Relaxed structures: Hf2ZrN2

In Hf2ZrN2, every Zr atom was replaced by Ti, Nb or Ta. Each began in the structure of Hf2ZrN2, and the atoms and the lattice relaxed within its symmetry.

Hf2ZrN2 (R-3m), relaxed in r2SCAN (our DFT code):
{"group": "R-3m", "cell": {"a": 3.23, "c": 23.363}, "sites": [["Hf", "6c", 0, 0, 0.221], ["N", "6c", 0, 0, 0.3903], ["Zr", "3a", 0, 0, 0]]}

Hf2ZrN2 (R-3m), relaxed in PBEsol (our DFT code):
{"group": "R-3m", "cell": {"a": 3.212, "c": 23.168}, "sites": [["Hf", "6c", 0, 0, 0.2216], ["N", "6c", 0, 0, 0.391], ["Zr", "3a", 0, 0, 0]]}

Hf2ZrN2 (R-3m), relaxed in optB86b-vdW (VASP):
{"group": "R-3m", "cell": {"a": 3.224, "c": 23.298}, "sites": [["Hf", "6c", 0, 0, 0.2212], ["N", "6c", 0, 0, 0.391], ["Zr", "3a", 0, 0, 0]]}

Hf2ZrN2 (R-3m), relaxed in OFR2 (VASP):
{"group": "R-3m", "cell": {"a": 3.214, "c": 23.231}, "sites": [["Hf", "6c", 0, 0, 0.2212], ["N", "6c", 0, 0, 0.391], ["Zr", "3a", 0, 0, 0]]}

Hf2ZrN2 (R-3m), relaxed in r2SCAN+rVV10 (VASP):
{"group": "R-3m", "cell": {"a": 3.22, "c": 23.3}, "sites": [["Hf", "6c", 0, 0, 0.221], ["N", "6c", 0, 0, 0.3907], ["Zr", "3a", 0, 0, 0]]}

Hf2ZrN2 (R-3m), relaxed in HSE12 (our DFT code):
{"group": "R-3m", "cell": {"a": 3.22, "c": 23.361}, "sites": [["Hf", "6c", 0, 0, 0.2208], ["N", "6c", 0, 0, 0.3892], ["Zr", "3a", 0, 0, 0]]}

Hf2ZrN2 (R-3m), relaxed in HSE06 (our DFT code):
{"group": "R-3m", "cell": {"a": 3.223, "c": 23.365}, "sites": [["Hf", "6c", 0, 0, 0.221], ["N", "6c", 0, 0, 0.3895], ["Zr", "3a", 0, 0, 0]]}

Hf2ZrN2 (R-3m), relaxed in rev-vdW-DF2 (CP2K):
{"group": "R-3m", "cell": {"a": 3.232, "c": 23.371}, "sites": [["Hf", "6c", 0, 0, 0.2216], ["N", "6c", 0, 0, 0.3918], ["Zr", "3a", 0, 0, 0]]}

Hf2TiN2 (R-3m), relaxed in PBEsol (our DFT code):
{"group": "R-3m", "cell": {"a": 3.138, "c": 22.432}, "sites": [["Hf", "6c", 0, 0, 0.2241], ["N", "6c", 0, 0, 0.3866], ["Ti", "3a", 0, 0, 0]]}

Hf2TiN2 (R-3m), relaxed in optB86b-vdW (VASP):
{"group": "R-3m", "cell": {"a": 3.148, "c": 22.576}, "sites": [["Hf", "6c", 0, 0, 0.2237], ["N", "6c", 0, 0, 0.3866], ["Ti", "3a", 0, 0, 0]]}

Hf2TiN2 (R-3m), relaxed in OFR2 (VASP):
{"group": "R-3m", "cell": {"a": 3.135, "c": 22.539}, "sites": [["Hf", "6c", 0, 0, 0.2234], ["N", "6c", 0, 0, 0.3865], ["Ti", "3a", 0, 0, 0]]}

Hf2TiN2 (R-3m), relaxed in r2SCAN+rVV10 (VASP):
{"group": "R-3m", "cell": {"a": 3.142, "c": 22.599}, "sites": [["Hf", "6c", 0, 0, 0.2234], ["N", "6c", 0, 0, 0.3866], ["Ti", "3a", 0, 0, 0]]}

Hf2TiN2 (R-3m), relaxed in HSE12 (our DFT code):
{"group": "R-3m", "cell": {"a": 3.132, "c": 22.699}, "sites": [["Hf", "6c", 0, 0, 0.223], ["N", "6c", 0, 0, 0.3849], ["Ti", "3a", 0, 0, 0]]}

Hf2TiN2 (R-3m), relaxed in HSE06 (our DFT code):
{"group": "R-3m", "cell": {"a": 3.139, "c": 22.68}, "sites": [["Hf", "6c", 0, 0, 0.2233], ["N", "6c", 0, 0, 0.3854], ["Ti", "3a", 0, 0, 0]]}

Hf2TiN2 (R-3m), relaxed in rev-vdW-DF2 (CP2K):
{"group": "R-3m", "cell": {"a": 3.159, "c": 22.564}, "sites": [["Hf", "6c", 0, 0, 0.2243], ["N", "6c", 0, 0, 0.3871], ["Ti", "3a", 0, 0, 0]]}

Hf2NbN2 (R-3m), relaxed in r2SCAN (our DFT code):
{"group": "R-3m", "cell": {"a": 3.194, "c": 22.891}, "sites": [["Hf", "6c", 0, 0, 0.223], ["N", "6c", 0, 0, 0.3892], ["Nb", "3a", 0, 0, 0]]}

Hf2NbN2 (R-3m), relaxed in PBEsol (our DFT code):
{"group": "R-3m", "cell": {"a": 3.178, "c": 22.69}, "sites": [["Hf", "6c", 0, 0, 0.2234], ["N", "6c", 0, 0, 0.3894], ["Nb", "3a", 0, 0, 0]]}

Hf2NbN2 (R-3m), relaxed in optB86b-vdW (VASP):
{"group": "R-3m", "cell": {"a": 3.189, "c": 22.815}, "sites": [["Hf", "6c", 0, 0, 0.2231], ["N", "6c", 0, 0, 0.3895], ["Nb", "3a", 0, 0, 0]]}

Hf2NbN2 (R-3m), relaxed in OFR2 (VASP):
{"group": "R-3m", "cell": {"a": 3.179, "c": 22.753}, "sites": [["Hf", "6c", 0, 0, 0.2231], ["N", "6c", 0, 0, 0.3897], ["Nb", "3a", 0, 0, 0]]}

Hf2NbN2 (R-3m), relaxed in r2SCAN+rVV10 (VASP):
{"group": "R-3m", "cell": {"a": 3.195, "c": 22.873}, "sites": [["Hf", "6c", 0, 0, 0.2231], ["N", "6c", 0, 0, 0.3909], ["Nb", "3a", 0, 0, 0]]}

Hf2NbN2 (R-3m), relaxed in HSE06 (our DFT code):
{"group": "R-3m", "cell": {"a": 3.192, "c": 22.803}, "sites": [["Hf", "6c", 0, 0, 0.2238], ["N", "6c", 0, 0, 0.3891], ["Nb", "3a", 0, 0, 0]]}

Hf2TaN2 (R-3m), relaxed in r2SCAN (our DFT code):
{"group": "R-3m", "cell": {"a": 3.183, "c": 22.883}, "sites": [["Hf", "6c", 0, 0, 0.2222], ["N", "6c", 0, 0, 0.3869], ["Ta", "3a", 0, 0, 0]]}

Hf2TaN2 (R-3m), relaxed in PBEsol (our DFT code):
{"group": "R-3m", "cell": {"a": 3.171, "c": 22.688}, "sites": [["Hf", "6c", 0, 0, 0.2228], ["N", "6c", 0, 0, 0.3876], ["Ta", "3a", 0, 0, 0]]}

Hf2TaN2 (R-3m), relaxed in optB86b-vdW (VASP):
{"group": "R-3m", "cell": {"a": 3.184, "c": 22.809}, "sites": [["Hf", "6c", 0, 0, 0.2224], ["N", "6c", 0, 0, 0.3878], ["Ta", "3a", 0, 0, 0]]}

Hf2TaN2 (R-3m), relaxed in OFR2 (VASP):
{"group": "R-3m", "cell": {"a": 3.173, "c": 22.745}, "sites": [["Hf", "6c", 0, 0, 0.2224], ["N", "6c", 0, 0, 0.3879], ["Ta", "3a", 0, 0, 0]]}

Hf2TaN2 (R-3m), relaxed in r2SCAN+rVV10 (VASP):
{"group": "R-3m", "cell": {"a": 3.176, "c": 22.815}, "sites": [["Hf", "6c", 0, 0, 0.2223], ["N", "6c", 0, 0, 0.3875], ["Ta", "3a", 0, 0, 0]]}

Hf2TaN2 (R-3m), relaxed in HSE06 (our DFT code):
{"group": "R-3m", "cell": {"a": 3.176, "c": 22.906}, "sites": [["Hf", "6c", 0, 0, 0.2223], ["N", "6c", 0, 0, 0.3867], ["Ta", "3a", 0, 0, 0]]}

Hf2TiN2 (R-3m), held on the lattice of Hf2ZrN2, relaxed in r2SCAN (our DFT code):
{"group": "R-3m", "cell": {"a": 3.23, "c": 23.364}, "sites": [["Hf", "6c", 0, 0, 0.2251], ["N", "6c", 0, 0, 0.3868], ["Ti", "3a", 0, 0, 0]]}

Hf2TiN2 (R-3m), held on the lattice of Hf2ZrN2, relaxed in PBEsol (our DFT code):
{"group": "R-3m", "cell": {"a": 3.212, "c": 23.168}, "sites": [["Hf", "6c", 0, 0, 0.2261], ["N", "6c", 0, 0, 0.3871], ["Ti", "3a", 0, 0, 0]]}

Hf2TiN2 (R-3m), held on the lattice of Hf2ZrN2, relaxed in optB86b-vdW (VASP):
{"group": "R-3m", "cell": {"a": 3.224, "c": 23.298}, "sites": [["Hf", "6c", 0, 0, 0.2255], ["N", "6c", 0, 0, 0.3872], ["Ti", "3a", 0, 0, 0]]}

Hf2TiN2 (R-3m), held on the lattice of Hf2ZrN2, relaxed in OFR2 (VASP):
{"group": "R-3m", "cell": {"a": 3.214, "c": 23.231}, "sites": [["Hf", "6c", 0, 0, 0.2253], ["N", "6c", 0, 0, 0.3871], ["Ti", "3a", 0, 0, 0]]}

Hf2TiN2 (R-3m), held on the lattice of Hf2ZrN2, relaxed in r2SCAN+rVV10 (VASP):
{"group": "R-3m", "cell": {"a": 3.22, "c": 23.3}, "sites": [["Hf", "6c", 0, 0, 0.2251], ["N", "6c", 0, 0, 0.3872], ["Ti", "3a", 0, 0, 0]]}

Hf2TiN2 (R-3m), held on the lattice of Hf2ZrN2, relaxed in HSE06 (our DFT code):
{"group": "R-3m", "cell": {"a": 3.223, "c": 23.362}, "sites": [["Hf", "6c", 0, 0, 0.2251], ["N", "6c", 0, 0, 0.3859], ["Ti", "3a", 0, 0, 0]]}
